Relaxed structures from a DFT study of Ir(CH2CHCH2)(CH2CCH2) adsorbed on Ir(211)

They can include metastable forms and reference structures, such as a clean host or a free molecule. Learned potentials proposed many of the starting structures, and made any amorphous part.

A slab (C6H9Ir73), relaxed in rev-vdW-DF2 with the first 36 atoms held:
88
Lattice="10.5678 0 0 -2.1136 10.3543 0 0 0 25" pbc="T T F"
Ir 9.511 0.863 6
Ir 7.397 2.589 6
Ir 5.284 4.314 6
Ir 3.17 6.04 6
Ir 1.057 7.766 6
Ir -1.057 9.492 6
Ir 3.523 0 6.788
Ir 1.409 1.726 6.788
Ir -0.705 3.451 6.788
Ir 7.75 5.177 6.788
Ir 5.636 6.903 6.788
Ir 3.523 8.629 6.788
Ir 5.988 0.863 7.575
Ir 3.875 2.589 7.575
Ir 1.761 4.314 7.575
Ir -0.352 6.04 7.575
Ir 8.102 7.766 7.575
Ir 5.988 9.492 7.575
Ir 0 0 8.363
Ir 8.454 1.726 8.363
Ir 6.341 3.451 8.363
Ir 4.227 5.177 8.363
Ir 2.114 6.903 8.363
Ir 0 8.629 8.363
Ir 2.466 0.863 9.151
Ir 0.352 2.589 9.151
Ir 8.806 4.314 9.151
Ir 6.693 6.04 9.151
Ir 4.579 7.766 9.151
Ir 2.466 9.492 9.151
Ir 7.045 0 9.938
Ir 4.932 1.726 9.938
Ir 2.818 3.451 9.938
Ir 0.705 5.177 9.938
Ir -1.409 6.903 9.938
Ir 7.045 8.629 9.938
Ir 9.494 0.843 10.718
Ir 7.387 2.563 10.713
Ir 5.281 4.287 10.691
Ir 3.159 6.024 10.714
Ir 1.031 7.759 10.695
Ir -1.079 9.477 10.714
Ir 1.388 1.709 11.46
Ir 9.85 3.424 11.461
Ir 7.739 5.153 11.465
Ir 5.61 6.878 11.475
Ir 3.504 8.601 11.475
Ir 1.395 10.342 11.466
Ir 1.755 4.329 12.236
Ir 5.984 0.889 12.293
Ir 3.867 2.608 12.272
Ir -0.333 6.035 12.266
Ir 8.126 7.768 12.288
Ir 5.976 9.491 12.28
Ir 8.453 1.733 13.147
Ir 6.337 3.466 13.103
Ir 4.242 5.184 13.115
Ir 2.113 6.923 13.111
Ir 0.016 8.639 13.113
Ir 0.007 0.013 13.151
Ir 2.453 0.839 13.774
Ir 0.343 2.585 13.78
Ir 8.792 4.291 13.781
Ir 6.719 6.028 13.779
Ir 2.451 9.499 13.778
Ir 4.558 7.736 13.879
Ir 9.125 6.878 14.529
Ir 6.99 8.564 14.511
Ir 4.874 10.284 14.516
Ir 4.932 1.721 14.592
Ir 2.752 3.391 14.575
Ir 0.663 5.125 14.574
Ir 3.127 5.901 15.411
H 5.491 4.858 15.956
C 4.1 3.192 16.054
C 0.22 6.272 16.299
H -0.624 7.068 16.324
H 1.604 7.994 16.304
C 4.528 4.565 16.413
C 1.534 6.931 16.559
C 4.417 1.955 16.692
H 3.632 1.216 16.877
H -0.076 5.527 17.055
H 5.234 1.951 17.424
C 2.519 6.354 17.411
H 4.555 4.719 17.502
H 3.254 7.005 17.895
H 2.269 5.448 17.973

A slab (C6H9Ir73), relaxed in rev-vdW-DF2 with the first 36 atoms held:
88
Lattice="10.5678 0 0 -2.1136 10.3543 0 0 0 25" pbc="T T F"
Ir 9.511 0.863 6
Ir 7.397 2.589 6
Ir 5.284 4.314 6
Ir 3.17 6.04 6
Ir 1.057 7.766 6
Ir -1.057 9.492 6
Ir 3.523 0 6.788
Ir 1.409 1.726 6.788
Ir -0.705 3.451 6.788
Ir 7.75 5.177 6.788
Ir 5.636 6.903 6.788
Ir 3.523 8.629 6.788
Ir 5.988 0.863 7.575
Ir 3.875 2.589 7.575
Ir 1.761 4.314 7.575
Ir -0.352 6.04 7.575
Ir 8.102 7.766 7.575
Ir 5.988 9.492 7.575
Ir 0 0 8.363
Ir 8.454 1.726 8.363
Ir 6.341 3.451 8.363
Ir 4.227 5.177 8.363
Ir 2.114 6.903 8.363
Ir 0 8.629 8.363
Ir 2.466 0.863 9.151
Ir 0.352 2.589 9.151
Ir 8.806 4.314 9.151
Ir 6.693 6.04 9.151
Ir 4.579 7.766 9.151
Ir 2.466 9.492 9.151
Ir 7.045 0 9.938
Ir 4.932 1.726 9.938
Ir 2.818 3.451 9.938
Ir 0.705 5.177 9.938
Ir -1.409 6.903 9.938
Ir 7.045 8.629 9.938
Ir 9.494 0.843 10.721
Ir 7.384 2.568 10.717
Ir 5.271 4.297 10.709
Ir 3.155 6.031 10.719
Ir 1.042 7.751 10.708
Ir -1.075 9.476 10.716
Ir 1.388 1.705 11.455
Ir 9.848 3.42 11.458
Ir 7.741 5.154 11.462
Ir 5.609 6.889 11.486
Ir 3.514 8.603 11.486
Ir 1.394 10.332 11.458
Ir 1.763 4.313 12.247
Ir 5.989 0.871 12.285
Ir 3.885 2.6 12.251
Ir -0.333 6.042 12.256
Ir 8.103 7.78 12.254
Ir 5.978 9.476 12.266
Ir 10.564 0.008 13.146
Ir 8.438 1.719 13.148
Ir 6.341 3.456 13.089
Ir 4.262 5.195 13.083
Ir 0.007 8.62 13.126
Ir 2.116 6.916 13.158
Ir 2.454 0.807 13.762
Ir 0.3 2.576 13.777
Ir 8.813 4.306 13.783
Ir 6.721 6.026 13.789
Ir 2.448 9.515 13.779
Ir 4.544 7.744 14.114
Ir 4.856 1.742 14.55
Ir 2.686 3.277 14.547
Ir 0.679 5.149 14.53
Ir 9.122 6.833 14.502
Ir 7.069 8.539 14.496
Ir 4.902 10.326 14.552
Ir 3.113 5.825 15.381
H 5.858 3.822 15.919
C 4.996 3.173 16.146
C 3.688 3.87 16.174
C 4.443 8.124 16.302
H 2.282 8.149 16.391
C 4.592 9.608 16.487
C 3.133 7.497 16.658
H 5.305 7.566 16.699
H 3.699 10.079 16.922
H 5.175 2.6 17.074
H 5.498 9.879 17.055
C 3.082 4.636 17.205
H 2.024 4.51 17.453
H 3.069 7.202 17.717
H 3.715 4.966 18.038

A slab (C6H9Ir73), relaxed in rev-vdW-DF2 with the first 36 atoms held:
88
Lattice="10.5678 0 0 -2.1136 10.3543 0 0 0 25" pbc="T T F"
Ir 9.511 0.863 6
Ir 7.397 2.589 6
Ir 5.284 4.314 6
Ir 3.17 6.04 6
Ir 1.057 7.766 6
Ir -1.057 9.492 6
Ir 3.523 0 6.788
Ir 1.409 1.726 6.788
Ir -0.705 3.451 6.788
Ir 7.75 5.177 6.788
Ir 5.636 6.903 6.788
Ir 3.523 8.629 6.788
Ir 5.988 0.863 7.575
Ir 3.875 2.589 7.575
Ir 1.761 4.314 7.575
Ir -0.352 6.04 7.575
Ir 8.102 7.766 7.575
Ir 5.988 9.492 7.575
Ir 0 0 8.363
Ir 8.454 1.726 8.363
Ir 6.341 3.451 8.363
Ir 4.227 5.177 8.363
Ir 2.114 6.903 8.363
Ir 0 8.629 8.363
Ir 2.466 0.863 9.151
Ir 0.352 2.589 9.151
Ir 8.806 4.314 9.151
Ir 6.693 6.04 9.151
Ir 4.579 7.766 9.151
Ir 2.466 9.492 9.151
Ir 7.045 0 9.938
Ir 4.932 1.726 9.938
Ir 2.818 3.451 9.938
Ir 0.705 5.177 9.938
Ir -1.409 6.903 9.938
Ir 7.045 8.629 9.938
Ir 9.505 0.839 10.698
Ir 7.385 2.571 10.715
Ir 5.26 4.307 10.701
Ir 3.147 6.026 10.714
Ir 1.043 7.75 10.715
Ir -1.069 9.47 10.717
Ir 1.394 1.706 11.458
Ir 9.839 3.427 11.473
Ir 7.727 5.141 11.475
Ir 5.611 6.888 11.463
Ir 3.498 8.608 11.463
Ir 1.39 10.334 11.457
Ir 5.996 0.865 12.23
Ir 3.889 2.588 12.273
Ir 1.785 4.308 12.289
Ir -0.34 6.027 12.27
Ir 8.11 7.772 12.254
Ir 5.982 9.515 12.267
Ir 10.558 0.001 13.142
Ir 8.482 1.721 13.148
Ir 6.341 3.455 13.13
Ir 4.239 5.179 13.103
Ir 2.122 6.902 13.143
Ir 0.005 8.632 13.155
Ir 2.425 0.834 13.765
Ir 0.354 2.569 13.777
Ir 6.675 6.071 13.786
Ir 4.576 7.77 13.786
Ir 2.45 9.486 13.78
Ir 8.769 4.298 13.85
Ir 0.639 5.104 14.507
Ir 9.104 6.846 14.502
Ir 6.992 8.571 14.503
Ir 4.879 10.326 14.515
Ir 4.871 1.644 14.563
Ir 2.793 3.442 14.59
Ir 7.251 2.589 15.438
H 5.691 4.662 16.009
C 4.391 2.917 16.051
C 5.622 3.641 16.425
H 9.506 1.485 16.623
C 3.111 2.946 16.684
H 9.451 4.004 16.703
H 2.556 2.018 16.848
C 8.628 2.019 16.998
C 8.574 3.439 17.021
H 7.384 0.246 17.15
C 7.402 1.336 17.255
H 2.927 3.731 17.43
H 5.764 3.667 17.518
H 7.918 3.954 17.726
H 6.692 1.733 17.984

A slab (C6H9Ir73), relaxed in rev-vdW-DF2 with the first 36 atoms held:
88
Lattice="10.5678 0 0 -2.1136 10.3543 0 0 0 25" pbc="T T F"
Ir 9.511 0.863 6
Ir 7.397 2.589 6
Ir 5.284 4.314 6
Ir 3.17 6.04 6
Ir 1.057 7.766 6
Ir -1.057 9.492 6
Ir 3.523 0 6.788
Ir 1.409 1.726 6.788
Ir -0.705 3.451 6.788
Ir 7.75 5.177 6.788
Ir 5.636 6.903 6.788
Ir 3.523 8.629 6.788
Ir 5.988 0.863 7.575
Ir 3.875 2.589 7.575
Ir 1.761 4.314 7.575
Ir -0.352 6.04 7.575
Ir 8.102 7.766 7.575
Ir 5.988 9.492 7.575
Ir 0 0 8.363
Ir 8.454 1.726 8.363
Ir 6.341 3.451 8.363
Ir 4.227 5.177 8.363
Ir 2.114 6.903 8.363
Ir 0 8.629 8.363
Ir 2.466 0.863 9.151
Ir 0.352 2.589 9.151
Ir 8.806 4.314 9.151
Ir 6.693 6.04 9.151
Ir 4.579 7.766 9.151
Ir 2.466 9.492 9.151
Ir 7.045 0 9.938
Ir 4.932 1.726 9.938
Ir 2.818 3.451 9.938
Ir 0.705 5.177 9.938
Ir -1.409 6.903 9.938
Ir 7.045 8.629 9.938
Ir 9.493 0.845 10.724
Ir 7.382 2.573 10.716
Ir 5.275 4.296 10.726
Ir 3.163 6.014 10.712
Ir 1.05 7.739 10.695
Ir -1.075 9.469 10.721
Ir 3.514 8.604 11.442
Ir 1.393 1.709 11.47
Ir 9.84 3.438 11.459
Ir 7.73 5.161 11.463
Ir 5.622 6.883 11.461
Ir 1.388 10.337 11.455
Ir 5.992 0.877 12.259
Ir 3.875 2.587 12.282
Ir 1.767 4.313 12.251
Ir -0.352 6.053 12.257
Ir 8.08 7.778 12.276
Ir 6.006 9.482 12.288
Ir -0.005 0.031 13.14
Ir 8.457 1.715 13.131
Ir 6.343 3.441 13.149
Ir 4.233 5.171 13.142
Ir 2.12 6.885 13.118
Ir 0.055 8.613 13.105
Ir 2.506 9.421 13.743
Ir 0.309 2.626 13.781
Ir 8.799 4.325 13.789
Ir 6.697 6.017 13.78
Ir 4.556 7.742 13.764
Ir 2.411 0.838 13.858
Ir 0.651 5.138 14.5
Ir -1.399 6.891 14.531
Ir 4.846 10.306 14.502
Ir 4.846 1.562 14.587
Ir 2.744 3.435 14.56
Ir 6.971 8.573 14.666
Ir -1.059 9.409 15.321
C 3.209 1.064 15.841
H 1.366 9.303 16.271
C 2.75 2.372 16.373
C 0.684 10.149 16.462
C 6.445 7.917 16.668
H 5.361 7.93 16.795
H 1.761 2.342 16.866
H 6.925 6.967 16.918
C 7.174 9.124 16.858
H 6.609 10.058 16.949
H 3.489 2.874 17.024
C 8.592 9.184 17.221
H 0.426 10.241 17.528
H -1.583 8.268 17.688
H -1.716 10.073 17.811

A slab (C6H9Ir73), relaxed in rev-vdW-DF2 with the first 36 atoms held:
88
Lattice="10.5678 0 0 -2.1136 10.3543 0 0 0 25" pbc="T T F"
Ir 9.511 0.863 6
Ir 7.397 2.589 6
Ir 5.284 4.314 6
Ir 3.17 6.04 6
Ir 1.057 7.766 6
Ir -1.057 9.492 6
Ir 3.523 0 6.788
Ir 1.409 1.726 6.788
Ir -0.705 3.451 6.788
Ir 7.75 5.177 6.788
Ir 5.636 6.903 6.788
Ir 3.523 8.629 6.788
Ir 5.988 0.863 7.575
Ir 3.875 2.589 7.575
Ir 1.761 4.314 7.575
Ir -0.352 6.04 7.575
Ir 8.102 7.766 7.575
Ir 5.988 9.492 7.575
Ir 0 0 8.363
Ir 8.454 1.726 8.363
Ir 6.341 3.451 8.363
Ir 4.227 5.177 8.363
Ir 2.114 6.903 8.363
Ir 0 8.629 8.363
Ir 2.466 0.863 9.151
Ir 0.352 2.589 9.151
Ir 8.806 4.314 9.151
Ir 6.693 6.04 9.151
Ir 4.579 7.766 9.151
Ir 2.466 9.492 9.151
Ir 7.045 0 9.938
Ir 4.932 1.726 9.938
Ir 2.818 3.451 9.938
Ir 0.705 5.177 9.938
Ir -1.409 6.903 9.938
Ir 7.045 8.629 9.938
Ir 9.487 0.856 10.703
Ir 7.379 2.576 10.721
Ir 5.266 4.299 10.724
Ir 3.156 6.019 10.713
Ir 1.051 7.745 10.697
Ir -1.067 9.48 10.72
Ir 1.394 1.698 11.479
Ir 9.844 3.44 11.463
Ir 7.726 5.162 11.458
Ir 5.61 6.886 11.461
Ir 3.508 8.608 11.464
Ir 1.394 10.329 11.492
Ir 8.093 7.769 12.245
Ir 6.003 0.853 12.295
Ir 3.869 2.568 12.27
Ir 1.775 4.323 12.263
Ir -0.363 6.062 12.265
Ir 5.999 9.49 12.267
Ir 0 0.04 13.093
Ir 8.468 1.744 13.111
Ir 6.343 3.462 13.145
Ir 2.099 6.909 13.112
Ir -0.02 8.617 13.117
Ir 4.229 5.183 13.155
Ir 0.344 2.609 13.788
Ir 8.798 4.324 13.787
Ir 6.678 6.038 13.778
Ir 4.521 7.742 13.771
Ir 2.447 9.48 13.881
Ir 2.465 0.813 13.989
Ir 4.937 1.741 14.536
Ir 2.736 3.439 14.508
Ir 0.647 5.129 14.507
Ir 9.1 6.866 14.53
Ir 4.939 10.317 14.521
Ir 6.973 8.548 14.565
Ir -1.206 9.414 15.395
C 1.44 10.081 15.6
H 0.934 8.019 16.086
H 7.657 0.057 16.347
C 4.266 0.835 16.307
C 0.675 9.058 16.332
C 6.416 9.632 16.297
H 9.854 1.035 16.362
C 7.702 10.318 16.582
H 5.102 0.462 16.923
H 3.607 1.485 16.905
H 6.121 8.859 17.023
H 0.677 9.223 17.419
C -1.86 9.739 17.408
H 0.939 0.047 17.944
H 8.5 8.789 17.911
